Relaxed structures: P3221 SiO2(10-11) on P42/mnm TiO2(100)

2 cells of SiO2(10-11) on 5 of TiO2(100), with [11-2-3] along [012]; the film is strained by +3.1% and −1.4% in the plane and +0.1% along its normal. The learned potential PET-MAD placed the film on the substrate, for up to three pairs of terminations. DFT then relaxed up to 6 Å on each side of the interface, with the rest of the substrate held and the rest of the film rigid, and the same atoms of each slab alone.

The interface (152 O, 36 Si and 40 Ti atoms), relaxed in r2SCAN+rVV10:
228
Lattice="-5.9148 4.5875 0 -2.9574 -9.175 0 0 0 53.76" pbc="T T F"
O -2.959 -7.46 7.382
O -5.917 -2.873 7.382
O -2.959 -2.873 7.382
O -5.917 1.715 7.382
O -2.959 1.715 7.382
Ti -4.44 -6.964 8.357
Ti -7.397 -2.377 8.357
Ti -4.44 -2.376 8.357
Ti -1.482 -2.377 8.357
Ti -4.44 2.211 8.357
O -5.912 -5.762 9.139
O -2.955 -5.762 9.139
O -5.912 -1.175 9.139
O -2.955 -1.175 9.139
O -5.912 3.413 9.139
O -7.393 -3.583 9.726
O -4.435 -3.583 9.726
O -1.478 -3.583 9.726
O -4.435 1.005 9.726
O -1.478 1.005 9.726
Ti -5.925 -4.62 10.599
Ti -2.967 -4.62 10.599
Ti -5.925 -0.033 10.599
Ti -2.967 -0.033 10.599
Ti -5.925 4.555 10.599
O -7.394 -5.435 11.494
O -4.437 -5.435 11.494
O -7.394 -0.848 11.494
O -4.437 -0.848 11.494
O -1.479 -0.848 11.494
O -2.957 -7.725 12.008
O -5.914 -3.138 12.008
O -2.957 -3.138 12.008
O -5.914 1.45 12.008
O -2.957 1.45 12.008
Ti -4.436 -6.881 12.913
Ti -7.394 -2.294 12.913
Ti -4.436 -2.294 12.913
Ti -1.479 -2.294 12.913
Ti -4.436 2.294 12.913
O -5.915 -5.983 13.81
O -2.957 -5.983 13.81
O -5.915 -1.396 13.81
O -2.957 -1.396 13.81
O -5.915 3.192 13.81
O -7.393 -3.69 14.308
O -4.436 -3.689 14.308
O -1.479 -3.689 14.308
O -4.436 0.898 14.308
O -1.479 0.898 14.308
Ti -5.915 -4.588 15.206
Ti -2.957 -4.588 15.206
Ti -5.915 0 15.206
Ti -2.957 0 15.206
Ti 0 0 15.206
O -7.393 -5.485 16.104
O -4.436 -5.485 16.104
O -7.393 -0.898 16.104
O -4.436 -0.898 16.104
O -1.479 -0.898 16.104
O -2.957 -7.779 16.602
O -5.915 -3.192 16.602
O -2.957 -3.192 16.602
O -5.915 1.396 16.602
O -2.957 1.396 16.602
Ti -4.436 -6.881 17.5
Ti -7.394 -2.294 17.5
Ti -4.436 -2.294 17.5
Ti -1.479 -2.294 17.5
Ti -4.436 2.294 17.5
O -5.915 -5.983 18.398
O -2.957 -5.983 18.398
O -5.915 -1.396 18.398
O -2.957 -1.396 18.398
O -5.915 3.192 18.398
O -7.393 -3.69 18.896
O -4.436 -3.689 18.896
O -1.479 -3.689 18.896
O -4.436 0.898 18.896
O -1.479 0.898 18.896
Ti -5.915 -4.588 19.794
Ti -2.957 -4.588 19.794
Ti -5.915 0 19.794
Ti -2.957 0 19.794
Ti 0 0 19.794
O -7.408 -5.481 20.702
O -4.434 -5.467 20.676
O -7.389 -0.882 20.696
O -4.43 -0.911 20.687
O -1.479 -0.901 20.689
O -2.951 -7.751 21.203
O -5.95 -3.22 21.245
O -2.943 -3.213 21.207
O -5.893 1.388 21.212
O -2.959 1.412 21.21
Ti -1.464 -2.352 21.995
Ti -4.496 -2.351 22.138
Ti -7.415 -2.19 22.055
Ti -4.358 2.306 22.098
Ti -4.414 -6.889 22.171
O -5.879 -1.395 22.943
O -5.894 -5.909 22.971
O -2.986 -5.907 22.991
O -2.923 -1.4 22.979
O -5.981 3.233 22.976
O -4.367 0.963 23.508
O -4.42 -3.693 23.56
O -1.421 -3.556 23.572
O -7.578 -3.53 23.553
O -1.476 0.994 23.563
Ti -6.102 -4.337 24.24
Ti -3.022 -0.095 24.242
Ti -2.716 -4.539 24.375
Ti -5.916 4.421 24.352
Ti -5.816 -0.033 24.584
O -7.404 -5.479 25.007
O -7.301 -0.956 25.091
O -4.285 -0.851 25.249
O -1.55 -0.307 25.745
O -6.016 -3.537 25.893
O -5.774 1.305 25.864
O -3.276 -4.052 26.082
O -2.683 -8.073 26.688
Si -7.05 -3.888 27.078
Si -1.205 0.539 27.127
Si -5.976 0.92 27.405
O -2.311 1.709 27.357
O -7.002 -5.439 27.477
Si -2.982 -3.625 27.599
O -5.986 -0.689 27.564
O -1.485 -3.039 27.854
O -4.008 -2.464 28.069
Si -3.514 2.426 28.203
O -6.586 -3.083 28.398
O -4.764 1.422 28.359
Si -5.473 -1.917 28.456
O -1.024 -0.246 28.538
O -3.046 -4.908 28.618
O -6 -6.295 29.671
O -5.445 -1.425 29.989
Si -1.388 -0.588 30.084
Si -2.932 -5.106 30.216
O -2.987 -0.448 30.242
O -2.52 -6.637 30.521
O -0.737 -2.006 30.502
O -4.36 -4.595 30.799
Si -5.79 -5.323 30.935
O -1.821 -4.259 31.012
Si -4.398 -0.717 30.965
O -6.958 -4.228 31.24
O -0.744 0.404 31.181
Si -8.297 -3.326 31.49
O -5.112 0.644 31.504
Si -6.595 1.324 31.503
O -5.583 -6.375 32.143
O -4.104 -1.788 32.143
O -2.473 -7.443 33.061
O -0.994 -2.856 33.061
Si -4.597 -2.202 33.618
Si -3.118 2.385 33.618
O -4.433 -3.801 33.784
O -6.126 -1.69 33.784
O -2.954 0.786 33.784
O -4.647 2.897 33.784
Si -7.597 -2.142 34.274
Si -6.118 2.445 34.274
O -5.142 -6.11 34.75
O -3.663 -1.523 34.75
O -2.563 -5.459 34.757
O -1.084 -0.872 34.757
Si -4.082 -4.908 34.916
Si -2.604 -0.32 34.916
O -7.378 -3.208 35.468
O -5.899 1.379 35.468
O -4.268 -4.276 36.386
O -2.789 0.312 36.386
Si -7.87 -3.623 36.943
Si -6.391 0.965 36.943
O -3.484 -7.698 37.109
O -7.706 -5.222 37.109
O -2.005 -3.11 37.109
O -6.227 -0.634 37.109
Si -3.476 -3.563 37.599
Si -1.997 1.025 37.599
O -5.836 -6.88 38.082
O -6.936 -2.943 38.075
O -4.357 -2.292 38.082
O -5.458 1.644 38.075
Si -5.877 -1.741 38.241
Si -4.398 2.847 38.241
O -3.257 -4.629 38.793
O -1.779 -0.041 38.793
O -6.062 -1.109 39.711
O -4.583 3.479 39.711
Si -3.749 -5.043 40.268
Si -2.271 -0.456 40.268
O -3.665 -6.661 40.357
O -5.278 -4.531 40.434
O -2.186 -2.073 40.357
O -3.8 0.057 40.434
Si -6.763 -4.963 40.917
Si -5.285 -0.375 40.917
O -7.628 -3.624 41.235
O -6.149 0.963 41.235
Si -3.175 -7.672 41.519
Si -1.697 -3.085 41.519
O -2.789 -4.423 41.555
O -1.311 0.165 41.555
O -6.665 -5.896 42.204
O -5.186 -1.308 42.204
O -3.306 -6.822 42.874
O -1.827 -2.234 42.874
Si -2.877 -5.319 43.29
Si -1.398 -0.731 43.29
Si -5.806 -1.445 43.722
O -7.253 -0.616 43.651
Si -4.327 3.142 43.722
O -5.774 3.972 43.651
O -3.954 -4.494 44.027
O -6.092 -2.995 43.969
O -2.475 0.094 44.027
O -4.614 1.593 43.969
O -6.298 -5.397 44.776
O -4.82 -0.81 44.776
Si -5.326 -4.091 44.975
Si -3.847 0.496 44.975
O -4.936 -3.616 46.383
O -3.457 0.972 46.383

The strained slab of P3221 SiO2(10-11) alone (72 O and 36 Si atoms), relaxed in r2SCAN+rVV10:
108
Lattice="-5.9148 4.5875 0 -2.9574 -9.175 0 0 0 34.56" pbc="T T F"
O -6.336 -3.089 6.881
O -4.853 1.497 6.881
Si -6.293 -3.789 8.217
Si -4.814 0.798 8.217
O -6.236 -5.424 8.435
O -4.757 -0.837 8.434
O -7.643 -3.339 9.242
O -6.166 1.249 9.238
O -5.088 -3.37 9.337
O -3.61 1.218 9.338
Si -5.89 -6.53 9.491
Si -4.412 -1.944 9.49
O -4.237 -6.813 9.629
O -2.759 -2.225 9.629
Si -3.127 -7.912 9.856
Si -1.648 -3.325 9.854
O -2.175 -4.773 10.338
O -0.696 -0.186 10.339
O -6.321 -5.965 10.995
O -4.842 -1.379 10.995
O -2.646 -7.094 11.719
Si -2.709 -5.39 11.714
O -1.167 -2.507 11.719
Si -1.23 -0.803 11.714
O -4.154 -4.827 12.058
O -2.675 -0.24 12.058
Si -5.686 -5.295 12.278
Si -4.207 -0.708 12.278
O -6.572 -4.008 12.775
O -5.093 0.579 12.775
O -1.676 -4.873 12.859
O -0.197 -0.286 12.859
Si -8.105 -3.581 12.966
Si -6.626 1.007 12.966
O -5.569 -6.389 13.468
O -4.09 -1.802 13.468
O -2.459 -7.457 14.386
O -0.98 -2.869 14.386
Si -4.582 -2.216 14.943
Si -3.104 2.371 14.943
O -4.419 -3.815 15.109
O -6.111 -1.704 15.109
O -2.94 0.772 15.109
O -4.633 2.884 15.109
Si -7.582 -2.156 15.599
Si -6.103 2.431 15.599
O -5.128 -6.124 16.075
O -2.548 -5.473 16.082
O -3.649 -1.537 16.075
O -1.069 -0.885 16.082
Si -4.068 -4.922 16.241
Si -2.589 -0.334 16.241
O -7.363 -3.222 16.793
O -5.885 1.366 16.793
O -4.253 -4.29 17.711
O -2.774 0.298 17.711
Si -7.855 -3.637 18.268
Si -6.377 0.951 18.268
O -3.47 -7.712 18.434
O -7.692 -5.235 18.434
O -1.991 -3.124 18.434
O -6.213 -0.648 18.434
Si -3.462 -3.577 18.924
Si -1.983 1.011 18.924
O -5.821 -6.893 19.407
O -6.922 -2.957 19.4
O -4.343 -2.306 19.407
O -5.443 1.631 19.4
Si -5.862 -1.755 19.566
Si -4.384 2.833 19.566
O -3.243 -4.642 20.118
O -1.764 -0.055 20.118
O -6.047 -1.122 21.036
O -4.569 3.465 21.036
Si -3.735 -5.057 21.593
Si -2.256 -0.469 21.593
O -3.65 -6.675 21.682
O -2.172 -2.087 21.682
O -5.264 -4.545 21.759
O -3.785 0.043 21.759
Si -6.749 -4.977 22.242
Si -5.27 -0.389 22.242
O -7.613 -3.638 22.56
O -6.135 0.949 22.56
Si -3.161 -7.686 22.844
Si -1.682 -3.099 22.844
O -2.775 -4.436 22.88
O -1.296 0.151 22.88
O -6.651 -5.91 23.529
O -5.172 -1.322 23.529
O -3.292 -6.835 24.199
O -1.813 -2.248 24.199
Si -2.862 -5.332 24.615
Si -1.384 -0.745 24.615
Si -5.792 -1.459 25.047
O -7.238 -0.63 24.976
Si -4.313 3.128 25.047
O -5.76 3.958 24.976
O -6.078 -3.009 25.294
O -4.599 1.579 25.294
O -3.939 -4.508 25.352
O -2.46 0.08 25.352
O -6.284 -5.411 26.101
O -4.805 -0.823 26.101
Si -5.311 -4.105 26.3
Si -3.833 0.482 26.3
O -4.921 -3.63 27.708
O -3.443 0.958 27.708

The interface (152 O, 36 Si and 40 Ti atoms), relaxed in r2SCAN+rVV10:
228
Lattice="-5.9148 4.5875 0 -2.9574 -9.175 0 0 0 51.2" pbc="T T F"
O -2.959 -7.46 6.519
O -5.917 -2.873 6.519
O -2.959 -2.873 6.519
O -5.917 1.715 6.519
O -2.959 1.715 6.519
Ti -4.44 -6.964 7.494
Ti -7.397 -2.377 7.494
Ti -4.44 -2.376 7.494
Ti -1.482 -2.377 7.494
Ti -4.44 2.211 7.494
O -5.912 -5.762 8.275
O -2.955 -5.762 8.275
O -5.912 -1.175 8.275
O -2.955 -1.175 8.275
O -5.912 3.413 8.275
O -7.393 -3.583 8.862
O -4.435 -3.583 8.862
O -1.478 -3.583 8.862
O -4.435 1.005 8.862
O -1.478 1.005 8.862
Ti -5.925 -4.62 9.736
Ti -2.967 -4.62 9.736
Ti -5.925 -0.033 9.736
Ti -2.967 -0.033 9.736
Ti -5.925 4.555 9.736
O -7.394 -5.435 10.63
O -4.437 -5.435 10.63
O -7.394 -0.848 10.63
O -4.437 -0.848 10.63
O -1.479 -0.848 10.63
O -2.957 -7.725 11.144
O -5.914 -3.138 11.144
O -2.957 -3.138 11.144
O -5.914 1.45 11.144
O -2.957 1.45 11.144
Ti -4.436 -6.881 12.049
Ti -7.394 -2.294 12.049
Ti -4.436 -2.294 12.049
Ti -1.479 -2.294 12.049
Ti -4.436 2.294 12.049
O -5.915 -5.983 12.947
O -2.957 -5.983 12.947
O -5.915 -1.396 12.947
O -2.957 -1.396 12.947
O -5.915 3.192 12.947
O -7.393 -3.69 13.445
O -4.436 -3.689 13.445
O -1.479 -3.689 13.445
O -4.436 0.898 13.445
O -1.479 0.898 13.445
Ti -5.915 -4.588 14.343
Ti -2.957 -4.588 14.343
Ti -5.915 0 14.343
Ti -2.957 0 14.343
Ti 0 0 14.343
O -7.393 -5.485 15.241
O -4.436 -5.485 15.241
O -7.393 -0.898 15.241
O -4.436 -0.898 15.241
O -1.479 -0.898 15.241
O -2.957 -7.779 15.738
O -5.915 -3.192 15.738
O -2.957 -3.192 15.738
O -5.915 1.396 15.738
O -2.957 1.396 15.738
Ti -4.436 -6.881 16.636
Ti -7.394 -2.294 16.636
Ti -4.436 -2.294 16.636
Ti -1.479 -2.294 16.636
Ti -4.436 2.294 16.636
O -5.915 -5.983 17.534
O -2.957 -5.983 17.534
O -5.915 -1.396 17.534
O -2.957 -1.396 17.534
O -5.915 3.192 17.534
O -7.393 -3.69 18.032
O -4.436 -3.689 18.032
O -1.479 -3.689 18.032
O -4.436 0.898 18.032
O -1.479 0.898 18.032
Ti -5.915 -4.588 18.93
Ti -2.957 -4.588 18.93
Ti -5.915 0 18.93
Ti -2.957 0 18.93
Ti 0 0 18.93
O -7.391 -5.48 19.815
O -4.434 -5.478 19.832
O -7.395 -0.906 19.797
O -4.432 -0.894 19.816
O -1.482 -0.894 19.786
O -5.893 -3.22 20.346
O -5.889 1.395 20.346
O -2.984 -7.814 20.391
O -2.983 -3.201 20.355
O -2.949 1.414 20.382
Ti -7.387 -2.461 21.167
Ti -4.351 -2.203 21.241
Ti -4.423 2.307 21.216
Ti -4.538 -6.783 21.31
Ti -1.517 -2.313 21.253
O -5.938 -1.341 22.034
O -2.945 -1.324 22.041
O -5.96 -5.893 22.141
O -2.9 -5.897 22.071
O -5.923 3.291 22.056
O -1.472 -3.567 22.636
O -7.342 -3.564 22.728
O -4.466 1.097 22.748
O -4.419 -3.515 22.8
O -1.515 1.14 22.78
Ti -5.804 -0.079 23.308
Ti -0.134 -0.009 23.321
Ti -2.996 -4.669 23.379
Ti -5.798 -4.404 23.81
Ti -2.994 0.162 23.889
O -4.346 -5.484 24.256
O -4.49 -0.873 24.257
O -1.473 -0.749 24.344
O -7.306 -0.382 24.646
O -7.767 -4.942 24.782
O -5.54 -3.585 25.421
O -3.248 1.122 25.439
Si -7.076 0.077 26.213
O -3.092 -7.716 26.318
Si -8.299 -4.606 26.311
O -1.991 -3.127 26.367
O -5.518 0.258 26.53
Si -3.926 0.482 26.773
Si -5.472 -4.228 26.925
O -0.464 -1.071 26.917
O -4.442 -5.478 27.065
O -6.99 -4.689 27.241
O -7.705 -1.026 27.182
O -3.144 -0.891 27.151
Si -3.168 -6.442 27.336
Si -1.831 -1.811 27.31
O -5.135 -3.067 27.982
O -3.819 1.501 28.015
O -3.13 -6.97 28.849
O -1.628 -2.299 28.838
Si -5.05 -2.728 29.551
Si -3.591 1.83 29.569
O -6.566 -5.74 29.73
O -5.138 -1.118 29.682
O -2.209 1.148 30.05
O -3.677 -3.395 30.07
Si -2.151 -2.915 30.235
Si -3.646 -7.538 30.262
O -6.232 -3.301 30.491
O -4.748 1.289 30.553
O -8.64 -4.22 30.695
O -7.165 0.389 30.669
Si -7.071 -4.641 30.799
Si -5.606 -0.046 30.804
O -3.654 -6.331 31.344
O -2.175 -1.744 31.344
O -6.764 -5.264 32.262
O -5.285 -0.676 32.262
Si -3.162 -5.917 32.819
Si -1.683 -1.329 32.819
O -3.326 -4.318 32.986
O -7.548 -1.842 32.986
O -1.847 0.27 32.986
O -6.069 2.746 32.986
Si -6.077 -1.389 33.476
Si -4.598 3.198 33.476
O -4.095 -6.596 33.951
O -5.196 -2.66 33.959
O -2.616 -2.009 33.951
O -3.717 1.927 33.959
Si -3.676 -3.211 34.118
Si -2.198 1.376 34.118
O -7.775 -4.911 34.669
O -6.296 -0.324 34.669
O -3.491 -3.843 35.587
O -2.012 0.744 35.587
Si -7.282 -4.497 36.145
Si -5.804 0.091 36.145
O -5.753 -5.009 36.31
O -7.446 -2.898 36.311
O -4.275 -0.421 36.31
O -5.967 1.69 36.311
Si -4.282 -4.557 36.801
Si -2.804 0.031 36.801
O -3.402 -5.827 37.284
O -1.923 -1.24 37.284
O -6.737 -0.589 37.276
O -5.258 3.999 37.276
Si -7.797 -1.791 37.443
Si -6.318 2.796 37.443
O -4.501 -3.491 37.994
O -3.023 1.097 37.994
O -7.611 -2.423 38.913
O -6.133 2.164 38.913
Si -4.009 -3.076 39.47
Si -2.53 1.511 39.47
O -3.959 -8.176 39.636
O -5.652 -6.066 39.647
O -2.48 -3.589 39.636
O -4.174 -1.478 39.647
Si -8.398 -3.142 40.115
Si -6.919 1.446 40.115
O -7.513 -4.394 40.631
O -4.922 -3.77 40.613
O -6.034 0.193 40.631
O -3.443 0.818 40.613
Si -5.991 -4.97 40.801
Si -4.512 -0.383 40.801
O -2.762 -6.663 41.312
O -1.283 -2.075 41.312
O -5.787 -5.629 42.255
O -4.308 -1.041 42.255
Si -2.236 -6.161 42.748
Si -0.758 -1.574 42.748
O -2.577 -4.558 42.871
O -6.642 -1.978 42.937
O -1.098 0.029 42.871
O -5.164 2.61 42.937
Si -4.455 -7.8 43.566
Si -6.726 -5.975 43.606
Si -2.976 -3.213 43.566
Si -5.247 -1.388 43.606
O -3.26 -6.817 43.86
O -1.781 -2.23 43.86
O -4.421 -2.856 44.004
O -2.942 1.732 44.004
O -6.903 -4.904 44.678
O -5.424 -0.317 44.678

The strained slab of P3221 SiO2(10-11) alone (72 O and 36 Si atoms), relaxed in r2SCAN+rVV10:
108
Lattice="-5.9148 4.5875 0 -2.9574 -9.175 0 0 0 33.6" pbc="T T F"
O -3.537 1.34 7.24
O -6.831 -4.247 7.537
O -6.283 3.426 8.15
O -2.09 -5.698 8.343
O -3.399 -7.841 8.376
Si -8.262 -4.49 8.355
O -1.888 -3.158 8.403
O -5.482 -0.135 8.449
Si -7.003 0.085 8.399
Si -3.873 0.541 8.492
O -4.759 -5.557 8.884
Si -5.962 -4.46 8.947
O -2.985 -0.813 8.893
Si -1.64 -1.644 9.024
Si -3.392 -6.396 9.072
O -5.34 -3.132 9.649
O -7.401 -4.711 9.742
O -3.991 1.365 9.915
O -2.947 -6.547 10.62
O -1.229 -1.912 10.584
Si -4.905 -2.73 11.162
O -3.368 -3.216 11.323
Si -3.402 1.727 11.348
O -5.106 -1.14 11.393
O -1.908 1.107 11.509
O -6.289 -5.86 11.603
Si -1.919 -2.711 11.828
Si -3.441 -7.418 11.91
O -6.925 0.587 12.228
O -8.344 -4.031 12.312
O -5.804 -3.442 12.302
Si -6.849 -4.653 12.523
Si -5.449 -0.038 12.537
O -4.362 1.141 12.505
O -3.661 -6.334 13.093
O -2.182 -1.746 13.093
O -6.771 -5.266 14.011
O -5.292 -0.678 14.011
Si -3.169 -5.919 14.568
Si -1.69 -1.332 14.568
O -3.332 -4.32 14.735
O -7.554 -1.844 14.734
O -1.854 0.267 14.735
O -6.076 2.743 14.734
Si -6.084 -1.392 15.224
Si -4.605 3.196 15.224
O -4.102 -6.599 15.7
O -5.203 -2.662 15.707
O -2.623 -2.011 15.7
O -3.724 1.925 15.707
Si -3.683 -3.214 15.866
Si -2.204 1.374 15.866
O -7.781 -4.913 16.418
O -6.303 -0.326 16.418
O -3.498 -3.846 17.336
O -2.019 0.742 17.336
Si -7.289 -4.499 17.893
Si -5.81 0.089 17.893
O -5.76 -5.011 18.059
O -7.453 -2.9 18.06
O -4.281 -0.424 18.059
O -5.974 1.688 18.06
Si -4.289 -4.559 18.549
Si -2.811 0.029 18.549
O -3.408 -5.829 19.032
O -1.93 -1.242 19.032
O -6.744 -0.591 19.025
O -5.265 3.997 19.025
Si -7.803 -1.793 19.191
Si -6.325 2.794 19.191
O -4.508 -3.493 19.743
O -3.029 1.095 19.743
O -7.618 -2.425 20.661
O -6.139 2.162 20.661
Si -4.016 -3.078 21.218
Si -2.537 1.509 21.218
O -3.966 -8.178 21.384
O -5.659 -6.068 21.395
O -2.487 -3.591 21.384
O -4.18 -1.481 21.395
Si -8.405 -3.144 21.864
Si -6.926 1.444 21.864
O -7.519 -4.396 22.379
O -4.928 -3.772 22.361
O -6.04 0.191 22.379
O -3.45 0.816 22.361
Si -5.998 -4.973 22.549
Si -4.519 -0.385 22.549
O -2.768 -6.665 23.061
O -1.29 -2.077 23.061
O -5.794 -5.631 24.003
O -4.315 -1.044 24.003
Si -2.243 -6.163 24.496
Si -0.764 -1.576 24.496
O -2.584 -4.56 24.62
O -1.105 0.027 24.62
O -6.649 -1.98 24.685
O -5.171 2.607 24.685
Si -4.461 -7.802 25.314
Si -2.983 -3.215 25.314
Si -6.733 -5.977 25.355
Si -5.254 -1.39 25.355
O -3.267 -6.819 25.609
O -1.788 -2.232 25.609
O -4.427 -2.858 25.752
O -2.949 1.73 25.752
O -6.91 -4.906 26.427
O -5.431 -0.319 26.427
